Relaxed structures from a DFT study of interstitial H at the C core of the Lomer edge dislocation in SiC (F-43m)

They can include metastable forms and reference structures, such as a clean host or a free molecule. Learned potentials proposed many of the starting structures, and made any amorphous part.

The defect in the dipole's cell (C280HSi280, charge -1), relaxed in r2SCAN:
561
Lattice="15.3561 -15.482 -1.5404 15.3562 15.482 1.5401 0 0 12.3218" pbc="T T T"
C 23.52 -3.736 -0.052
Si 15.334 -13.809 0
C 16.981 -12.72 0
C 13.936 -12.64 0
Si 15.75 -9.394 0
Si 18.827 -9.442 -0.002
Si 12.739 -9.319 -0.001
Si 9.728 -9.211 0
C 20.423 -8.362 -0.004
C 14.275 -8.266 -0.001
C 17.311 -8.306 -0.001
C 8.186 -8.199 0
C 11.269 -8.21 0
Si 6.65 -5.164 0
Si 9.724 -5.164 0
Si 12.73 -5.073 -0.001
Si 15.721 -4.99 0.001
Si 18.795 -4.955 -0.01
Si 21.921 -4.887 0.022
Si 25.114 -4.866 0.003
C 8.187 -4.178 0
C 5.182 -4.06 0
C 11.192 -4.06 0
C 14.154 -3.907 -0.001
C 17.195 -3.862 0.001
C 20.289 -3.8 -0.021
C 26.762 -3.777 0.009
Si 7.042 -1.039 -0.001
Si 9.338 -1.039 0
Si 4.189 -0.674 0
Si 12.194 -0.675 0
Si 1.148 -0.576 -0.001
Si 15.24 -0.579 0
Si 18.335 -0.515 0.001
Si 28.775 -0.498 -0.005
Si 21.52 -0.366 -0.003
C 15.095 -14.894 1.541
Si 14.085 -11.556 1.542
Si 17.131 -11.627 1.541
C 18.762 -10.561 1.54
C 15.67 -10.486 1.541
C 12.681 -10.373 1.541
Si 8.187 -7.187 1.54
Si 11.271 -7.189 1.54
Si 14.285 -7.198 1.54
Si 17.322 -7.194 1.54
Si 20.428 -7.221 1.54
Si 23.53 -7.216 1.54
C 6.641 -6.179 1.54
C 9.732 -6.179 1.54
C 12.773 -6.12 1.54
C 15.78 -6.085 1.54
C 18.857 -6.079 1.54
C 21.971 -6.077 1.54
Si 8.189 -3.176 1.54
Si 5.258 -3.017 1.54
Si 11.121 -3.017 1.54
Si 22.859 -2.972 1.54
Si 14.029 -2.821 1.54
Si 17.062 -2.76 1.54
Si 20.181 -2.702 1.54
Si 26.955 -2.648 1.54
C 6.776 -2.049 1.54
C 9.602 -2.049 1.54
C 3.945 -1.756 1.54
C 12.436 -1.756 1.54
H 24.682 -1.8 1.54
C 15.442 -1.667 1.54
C 18.505 -1.607 1.54
C 28.61 -1.591 1.54
C 21.628 -1.474 1.54
C 25.668 -1.303 1.54
Si 6.244 1.44 1.54
Si 10.138 1.439 1.54
Si 3.062 1.604 1.54
Si 13.323 1.601 1.54
Si 16.41 1.662 1.54
Si 19.434 1.751 1.54
Si 27.679 1.781 1.54
Si 22.262 2.069 1.54
Si 24.841 2.089 1.54
C 8.188 2.411 1.54
C 4.788 2.658 1.54
C 11.591 2.659 1.54
C 14.757 2.761 1.54
C 17.811 2.829 1.54
C 20.705 3.036 1.54
C 26.396 3.052 1.54
C 23.544 3.318 1.54
Si 6.621 5.95 1.54
Si 9.75 5.952 1.538
Si 12.899 6.045 1.54
Si 15.981 6.085 1.54
Si 18.994 6.158 1.54
Si 22.001 6.269 1.54
C 8.187 7.109 1.538
C 11.297 7.134 1.54
C 14.417 7.18 1.54
C 17.456 7.215 1.54
C 20.461 7.271 1.54
Si 19 10.408 1.54
Si 12.915 10.538 1.542
Si 16.006 10.493 1.539
C 14.53 11.626 1.54
C 17.575 11.576 1.54
Si 15.33 -13.811 3.083
C 16.979 -12.721 3.081
C 13.934 -12.639 3.086
Si 15.75 -9.394 3.081
Si 18.827 -9.442 3.083
Si 12.738 -9.319 3.081
Si 9.728 -9.211 3.08
C 20.423 -8.362 3.084
C 14.275 -8.265 3.081
C 17.311 -8.306 3.081
C 8.186 -8.199 3.08
C 11.268 -8.21 3.08
Si 6.65 -5.164 3.08
Si 9.724 -5.164 3.08
Si 12.73 -5.073 3.081
Si 15.721 -4.99 3.079
Si 18.795 -4.955 3.09
Si 21.921 -4.886 3.058
Si 25.115 -4.867 3.077
C 8.187 -4.178 3.08
C 5.182 -4.06 3.08
C 11.192 -4.06 3.08
C 14.154 -3.907 3.081
C 17.195 -3.862 3.078
C 20.289 -3.8 3.101
C 26.762 -3.777 3.071
C 23.52 -3.736 3.132
Si 7.041 -1.039 3.08
Si 9.338 -1.039 3.08
Si 4.189 -0.674 3.08
Si 12.194 -0.675 3.08
Si 1.148 -0.576 3.081
Si 15.24 -0.579 3.08
Si 18.335 -0.515 3.079
Si 28.775 -0.498 3.084
Si 21.52 -0.365 3.083
Si 25.652 -0.292 3.111
C 5.906 0.38 3.08
C 10.475 0.379 3.08
C 2.814 0.52 3.081
C 13.569 0.519 3.08
C 16.653 0.58 3.082
C 19.75 0.67 3.082
C 27.385 0.712 3.098
C 22.736 1.049 3.078
C 24.387 1.071 3.079
Si 8.188 3.582 3.08
Si 4.912 3.765 3.081
Si 11.464 3.765 3.08
Si 14.603 3.853 3.08
Si 17.654 3.915 3.08
Si 20.609 4.09 3.079
Si 26.483 4.101 3.081
Si 23.543 4.283 3.079
C 6.597 4.785 3.08
C 9.778 4.787 3.08
C 12.968 4.925 3.08
C 16.065 4.993 3.08
C 19.055 5.103 3.08
C 22.012 5.264 3.08
C 25.074 5.266 3.08
Si 11.29 8.285 3.08
Si 14.405 8.291 3.08
Si 17.445 8.284 3.08
Si 20.459 8.292 3.08
C 12.867 9.41 3.08
C 15.947 9.4 3.08
C 18.956 9.362 3.08
C 9.735 9.453 3.08
Si 14.682 12.73 3.08
Si 17.711 12.662 3.08
C 16.301 13.819 3.08
C 15.077 -14.9 4.62
Si 14.082 -11.556 4.624
Si 17.129 -11.628 4.622
C 18.761 -10.562 4.622
C 15.669 -10.486 4.622
C 12.679 -10.373 4.622
Si 8.186 -7.186 4.621
Si 11.271 -7.189 4.621
Si 14.285 -7.196 4.621
Si 17.322 -7.196 4.622
Si 20.428 -7.213 4.624
Si 23.534 -7.205 4.619
C 6.641 -6.179 4.621
C 9.732 -6.179 4.621
C 12.774 -6.12 4.621
C 15.782 -6.084 4.621
C 18.856 -6.085 4.624
C 21.969 -6.053 4.622
Si 8.188 -3.175 4.62
Si 5.254 -3.017 4.62
Si 11.124 -3.017 4.62
Si 14.037 -2.821 4.62
Si 17.09 -2.761 4.619
Si 20.232 -2.676 4.623
Si 26.839 -2.66 4.615
Si 23.542 -2.536 4.61
C 6.773 -2.049 4.62
C 9.603 -2.049 4.621
C 3.936 -1.757 4.62
C 12.441 -1.757 4.62
C 15.457 -1.668 4.62
C 18.546 -1.608 4.621
C 28.545 -1.602 4.618
C 21.755 -1.485 4.616
C 25.342 -1.461 4.607
Si 6.243 1.44 4.621
Si 10.138 1.439 4.621
Si 3.059 1.603 4.622
Si 13.323 1.601 4.621
Si 16.411 1.662 4.621
Si 19.431 1.752 4.621
Si 27.676 1.78 4.632
Si 22.258 2.073 4.617
Si 24.837 2.089 4.622
C 8.187 2.411 4.621
C 4.786 2.657 4.621
C 11.592 2.659 4.621
C 14.757 2.761 4.621
C 17.81 2.83 4.621
C 20.702 3.038 4.619
C 26.393 3.052 4.623
C 23.543 3.318 4.62
Si 6.621 5.95 4.621
Si 9.75 5.952 4.622
Si 12.899 6.045 4.62
Si 15.981 6.085 4.621
Si 18.993 6.158 4.62
Si 22.001 6.269 4.62
C 8.187 7.109 4.623
C 11.297 7.134 4.62
C 14.417 7.18 4.621
C 17.456 7.215 4.62
C 20.461 7.271 4.62
Si 19 10.408 4.621
Si 12.915 10.538 4.619
Si 16.006 10.493 4.621
C 14.53 11.626 4.62
C 17.575 11.576 4.62
Si 15.321 -13.815 6.161
C 16.973 -12.724 6.161
C 13.922 -12.647 6.161
Si 15.75 -9.394 6.162
Si 18.828 -9.442 6.162
Si 12.738 -9.318 6.161
Si 9.727 -9.21 6.161
C 20.426 -8.36 6.164
C 14.276 -8.265 6.161
C 17.312 -8.306 6.162
C 8.185 -8.198 6.161
C 11.268 -8.209 6.161
Si 6.649 -5.163 6.161
Si 9.725 -5.163 6.161
Si 12.734 -5.072 6.16
Si 15.73 -4.989 6.16
Si 18.818 -4.951 6.158
Si 21.961 -4.882 6.154
Si 25.117 -4.872 6.155
C 8.187 -4.178 6.161
C 5.18 -4.06 6.161
C 11.195 -4.059 6.161
C 14.161 -3.907 6.161
C 17.211 -3.861 6.16
C 20.335 -3.794 6.163
C 26.752 -3.784 6.158
C 23.543 -3.686 6.158
Si 7.04 -1.039 6.161
Si 9.338 -1.038 6.161
Si 4.183 -0.675 6.161
Si 12.196 -0.675 6.16
Si 1.133 -0.579 6.161
Si 15.246 -0.581 6.161
Si 18.348 -0.515 6.16
Si 28.741 -0.51 6.161
Si 21.544 -0.37 6.159
Si 25.544 -0.363 6.159
C 5.902 0.379 6.161
C 10.476 0.379 6.161
C 2.806 0.518 6.161
C 13.573 0.518 6.161
C 16.659 0.579 6.162
C 19.758 0.671 6.162
C 27.339 0.682 6.161
C 22.726 1.063 6.16
C 24.366 1.068 6.16
Si 8.188 3.582 6.161
Si 4.911 3.764 6.162
Si 11.464 3.765 6.161
Si 14.603 3.854 6.161
Si 17.653 3.916 6.161
Si 20.608 4.092 6.159
Si 26.48 4.102 6.162
Si 23.542 4.282 6.161
C 6.597 4.784 6.162
C 9.778 4.785 6.161
C 12.968 4.926 6.161
C 16.064 4.994 6.161
C 19.054 5.104 6.16
C 22.012 5.265 6.16
C 25.072 5.267 6.161
Si 11.289 8.284 6.16
Si 14.405 8.292 6.161
Si 17.445 8.284 6.161
Si 20.459 8.292 6.161
C 12.866 9.411 6.16
C 15.947 9.4 6.161
C 18.955 9.362 6.161
C 9.741 9.453 6.158
Si 14.645 12.727 6.16
Si 17.697 12.662 6.16
C 16.278 13.817 6.16
C 15.076 -14.901 7.701
Si 14.082 -11.557 7.697
Si 17.128 -11.629 7.7
C 18.76 -10.564 7.7
C 15.668 -10.487 7.699
C 12.679 -10.373 7.7
Si 8.187 -7.186 7.701
Si 11.272 -7.188 7.701
Si 14.288 -7.196 7.701
Si 17.326 -7.193 7.701
Si 20.435 -7.205 7.701
Si 23.54 -7.204 7.701
C 6.64 -6.178 7.701
C 9.733 -6.178 7.701
C 12.776 -6.119 7.701
C 15.786 -6.083 7.701
C 18.865 -6.077 7.701
C 21.987 -6.034 7.701
Si 8.188 -3.175 7.701
Si 5.252 -3.017 7.701
Si 11.124 -3.016 7.701
Si 14.04 -2.821 7.701
Si 17.094 -2.76 7.701
Si 20.255 -2.674 7.701
Si 26.833 -2.663 7.701
Si 23.535 -2.541 7.701
C 6.773 -2.049 7.701
C 9.603 -2.049 7.701
C 3.934 -1.757 7.701
C 12.443 -1.758 7.701
C 15.461 -1.669 7.701
C 18.554 -1.611 7.701
C 28.535 -1.606 7.701
C 21.766 -1.482 7.701
C 25.321 -1.476 7.701
Si 6.24 1.438 7.701
Si 10.139 1.438 7.701
Si 3.054 1.601 7.701
Si 13.325 1.6 7.701
Si 16.412 1.662 7.701
Si 19.435 1.753 7.701
Si 27.656 1.762 7.701
Si 22.254 2.077 7.701
Si 24.834 2.084 7.701
C 8.188 2.411 7.701
C 4.784 2.656 7.701
C 11.593 2.658 7.701
C 14.758 2.761 7.701
C 17.812 2.83 7.701
C 20.7 3.042 7.701
C 26.388 3.049 7.701
C 23.542 3.318 7.701
Si 6.622 5.95 7.702
Si 9.75 5.952 7.701
Si 12.899 6.045 7.701
Si 15.981 6.086 7.701
Si 18.993 6.158 7.701
Si 22.001 6.269 7.701
C 8.187 7.113 7.702
C 11.298 7.134 7.701
C 14.417 7.18 7.701
C 17.455 7.216 7.701
C 20.46 7.271 7.701
Si 18.998 10.409 7.701
Si 12.911 10.539 7.7
Si 16.001 10.494 7.701
C 14.521 11.626 7.7
C 17.571 11.577 7.701
Si 15.329 -13.811 9.238
C 16.978 -12.722 9.24
C 13.933 -12.64 9.236
Si 15.75 -9.395 9.239
Si 18.828 -9.443 9.239
Si 12.739 -9.319 9.24
Si 9.728 -9.211 9.241
C 20.426 -8.36 9.237
C 14.276 -8.265 9.24
C 17.311 -8.307 9.239
C 8.186 -8.198 9.241
C 11.269 -8.21 9.241
Si 6.65 -5.163 9.241
Si 9.726 -5.163 9.241
Si 12.734 -5.072 9.241
Si 15.73 -4.989 9.241
Si 18.818 -4.951 9.243
Si 21.96 -4.882 9.248
Si 25.117 -4.872 9.247
C 8.187 -4.178 9.241
C 5.18 -4.06 9.241
C 11.195 -4.059 9.241
C 14.161 -3.907 9.241
C 17.211 -3.861 9.241
C 20.335 -3.794 9.239
C 26.752 -3.784 9.244
C 23.543 -3.686 9.244
Si 7.04 -1.039 9.241
Si 9.338 -1.038 9.241
Si 4.183 -0.675 9.241
Si 12.196 -0.675 9.241
Si 1.133 -0.579 9.241
Si 15.246 -0.581 9.241
Si 18.348 -0.515 9.242
Si 28.741 -0.51 9.241
Si 21.544 -0.37 9.243
Si 25.544 -0.363 9.242
C 5.902 0.378 9.241
C 10.476 0.379 9.241
C 2.806 0.518 9.241
C 13.573 0.517 9.241
C 16.659 0.579 9.24
C 19.758 0.671 9.24
C 27.339 0.682 9.24
C 22.726 1.063 9.242
C 24.366 1.068 9.242
Si 8.188 3.581 9.241
Si 4.911 3.763 9.241
Si 11.465 3.765 9.241
Si 14.603 3.853 9.241
Si 17.653 3.916 9.241
Si 20.608 4.092 9.242
Si 26.48 4.101 9.239
Si 23.542 4.282 9.241
C 6.598 4.783 9.241
C 9.778 4.786 9.241
C 12.968 4.925 9.241
C 16.064 4.994 9.241
C 19.054 5.103 9.242
C 22.012 5.264 9.241
C 25.072 5.267 9.241
Si 11.292 8.285 9.241
Si 14.404 8.292 9.241
Si 17.444 8.284 9.241
Si 20.459 8.292 9.241
C 12.865 9.412 9.241
C 15.945 9.401 9.241
C 18.955 9.362 9.241
C 9.742 9.454 9.241
Si 14.639 12.727 9.241
Si 17.694 12.662 9.241
C 16.273 13.815 9.241
C 15.094 -14.894 10.78
Si 14.085 -11.556 10.779
Si 17.131 -11.628 10.78
C 18.762 -10.562 10.78
C 15.67 -10.486 10.78
C 12.681 -10.373 10.78
Si 8.187 -7.187 10.781
Si 11.271 -7.189 10.781
Si 14.286 -7.197 10.781
Si 17.322 -7.197 10.779
Si 20.428 -7.213 10.777
Si 23.534 -7.205 10.783
C 6.641 -6.179 10.781
C 9.733 -6.179 10.781
C 12.774 -6.12 10.781
C 15.782 -6.084 10.781
C 18.856 -6.085 10.777
C 21.968 -6.053 10.78
Si 8.188 -3.175 10.781
Si 5.254 -3.017 10.781
Si 11.124 -3.016 10.781
Si 14.037 -2.821 10.781
Si 17.09 -2.76 10.783
Si 20.232 -2.676 10.778
Si 26.839 -2.66 10.787
Si 23.542 -2.537 10.792
C 6.773 -2.049 10.781
C 9.603 -2.049 10.781
C 3.936 -1.757 10.782
C 12.441 -1.757 10.781
C 15.457 -1.668 10.782
C 18.546 -1.608 10.78
C 28.545 -1.602 10.784
C 21.755 -1.485 10.786
C 25.341 -1.461 10.795
Si 6.242 1.439 10.781
Si 10.139 1.438 10.781
Si 3.058 1.602 10.781
Si 13.323 1.601 10.781
Si 16.411 1.662 10.78
Si 19.431 1.752 10.781
Si 27.676 1.78 10.769
Si 22.258 2.073 10.785
Si 24.837 2.088 10.779
C 8.188 2.411 10.781
C 4.786 2.656 10.781
C 11.592 2.658 10.781
C 14.757 2.761 10.78
C 17.81 2.83 10.78
C 20.702 3.038 10.783
C 26.393 3.052 10.778
C 23.543 3.318 10.782
Si 6.622 5.95 10.78
Si 9.75 5.952 10.781
Si 12.899 6.044 10.781
Si 15.981 6.085 10.781
Si 18.993 6.158 10.782
Si 22.001 6.269 10.781
C 8.187 7.113 10.781
C 11.298 7.134 10.781
C 14.417 7.18 10.781
C 17.455 7.215 10.781
C 20.461 7.271 10.781
Si 18.998 10.409 10.781
Si 12.91 10.539 10.782
Si 16.001 10.494 10.781
C 14.521 11.626 10.782
C 17.571 11.577 10.781
Si 25.651 -0.292 12.291
C 5.906 0.38 12.321
C 10.475 0.379 12.321
C 2.814 0.52 12.321
C 13.57 0.519 12.321
C 16.654 0.58 12.32
C 19.75 0.67 12.32
C 27.385 0.712 12.304
C 22.736 1.049 12.324
C 24.387 1.07 12.323
Si 8.188 3.582 12.321
Si 4.912 3.764 12.321
Si 11.464 3.765 12.321
Si 14.603 3.853 12.321
Si 17.654 3.915 12.321
Si 20.609 4.09 12.322
Si 26.483 4.101 12.32
Si 23.543 4.283 12.322
C 6.598 4.784 12.321
C 9.778 4.785 12.321
C 12.968 4.925 12.322
C 16.065 4.993 12.321
C 19.055 5.103 12.322
C 22.012 5.264 12.322
C 25.074 5.266 12.321
Si 11.289 8.284 12.323
Si 14.405 8.292 12.322
Si 17.445 8.284 12.321
Si 20.459 8.292 12.321
C 12.866 9.411 12.322
C 15.947 9.4 12.321
C 18.955 9.362 12.321
C 9.741 9.452 12.325
Si 14.645 12.727 12.322
Si 17.697 12.662 12.322
C 16.278 13.817 12.322
